Relaxed structures from a DFT study of these cases:
- cleavage on the (-111) plane of HfO2 (P21/c); baddeleyite structure, axes a < b < c, β = 100°
- the (-111) surface of HfO2 (P21/c); baddeleyite structure, axes a < b < c, β = 100°, cut between atomic planes 0.67 Å apart, with O outermost on both sides

They can include metastable forms, forms that only their symmetry keeps from distorting, and reference structures, such as a clean host or a free molecule. Many lattices were held, and may come from another functional. Learned potentials proposed many of the starting structures, and made any amorphous part.

A slab (20 Hf and 40 O atoms), relaxed in r2SCAN with the first 14 atoms held:
60
Lattice="6.7134 0 0 3.2234 6.5223 0 0 0 29.5" pbc="T T F"
O 5.074 0.636 12.746
O 1.157 1.432 13.12
O 5.023 4.087 13.795
O 7.819 4.883 14.169
O 3.329 1.775 14.37
Hf 3.085 3.97 14.683
O 3.278 5.999 14.827
Hf 4.83 0.365 14.947
Hf 1.35 1.04 15.116
O 6.125 1.928 15.236
Hf 6.319 3.957 15.38
O 6.074 6.152 15.693
O 1.584 3.045 15.894
O 4.38 3.84 16.268
O 8.391 5.749 7.495
O 1.422 0.074 7.939
O 6.658 3.418 8.048
O 3.568 1.235 8.424
Hf 6.638 5.646 8.388
O 2.952 3.605 8.644
Hf 1.58 2.018 8.656
Hf 4.877 2.73 8.943
Hf 3.038 5.662 8.92
O 6.335 1.287 9.438
O 5.037 4.709 9.644
O 7.829 5.538 9.986
O 1.819 1.741 10.621
O 4.591 2.454 11.001
O 3.299 5.881 11.221
Hf 6.578 1.532 11.54
O 6.756 3.578 11.682
Hf 4.815 4.509 11.778
Hf 8.062 5.14 11.971
O 6.116 6.054 12.096
Hf 3.095 1.548 12.245
O 2.851 3.73 12.542
O 5.01 0.001 16.953
O 1.117 0.76 17.313
O 6.554 4.201 17.52
Hf 6.307 6.382 17.819
O 3.284 1.878 17.981
Hf 8.056 2.789 18.092
Hf 4.588 3.421 18.285
O 2.646 4.355 18.371
Hf 9.538 6.4 18.526
O 6.107 2.049 18.839
O 4.811 5.473 19.065
O 7.585 6.182 19.445
O 1.57 2.407 20.081
O 4.369 3.222 20.419
O 6.558 0.124 20.625
Hf 6.367 2.271 21.146
Hf 4.526 5.201 21.12
O 6.447 4.327 21.436
Hf 7.822 5.915 21.409
O 2.613 0.178 21.63
Hf 2.767 2.288 21.677
O 2.747 4.513 22.016
O 4.758 1.336 22.126
O 7.727 2.181 22.57

A slab (20 Hf and 40 O atoms), relaxed in r2SCAN with the first 14 atoms held:
60
Lattice="6.7134 0 0 3.2234 6.5223 0 0 0 27.6" pbc="T T F"
O 1.157 1.432 11.871
O 5.023 4.087 12.545
O 7.819 4.883 12.92
O 3.329 1.775 13.12
Hf 3.085 3.97 13.434
O 3.278 5.999 13.577
Hf 4.83 0.365 13.697
Hf 1.35 1.04 13.866
O 6.125 1.928 13.986
Hf 6.318 3.957 14.13
O 6.074 6.152 14.443
O 1.584 3.045 14.644
O 4.38 3.84 15.019
O 8.246 6.495 15.693
O 8.394 5.745 6.245
O 1.425 0.072 6.69
O 6.661 3.416 6.8
Hf 6.641 5.645 7.138
O 3.571 1.233 7.175
Hf 1.581 2.016 7.406
O 2.956 3.604 7.389
Hf 4.879 2.728 7.694
Hf 3.04 5.661 7.671
O 6.336 1.284 8.189
O 5.037 4.709 8.395
O 7.832 5.532 8.736
O 1.817 1.742 9.371
O 4.591 2.454 9.75
O 3.297 5.883 9.977
Hf 6.575 1.532 10.29
O 6.756 3.579 10.435
Hf 4.814 4.509 10.528
Hf 8.059 5.142 10.723
O 6.114 6.054 10.842
Hf 3.093 1.55 10.996
O 2.85 3.73 11.292
O 5.061 0.646 11.501
O 1.119 0.759 16.062
O 6.553 4.197 16.271
Hf 6.31 6.377 16.567
O 3.289 1.873 16.722
Hf 8.057 2.786 16.84
Hf 4.589 3.418 17.036
O 2.647 4.348 17.129
Hf 9.541 6.395 17.273
O 6.106 2.044 17.587
O 4.813 5.473 17.814
O 7.587 6.185 18.192
O 1.571 2.395 18.828
O 4.366 3.219 19.168
O 6.557 0.121 19.375
Hf 6.363 2.267 19.893
Hf 4.524 5.199 19.87
O 6.447 4.323 20.175
Hf 7.822 5.911 20.157
O 2.609 0.172 20.389
Hf 2.762 2.282 20.425
O 2.742 4.511 20.763
O 4.755 1.333 20.874
O 7.722 2.182 21.318
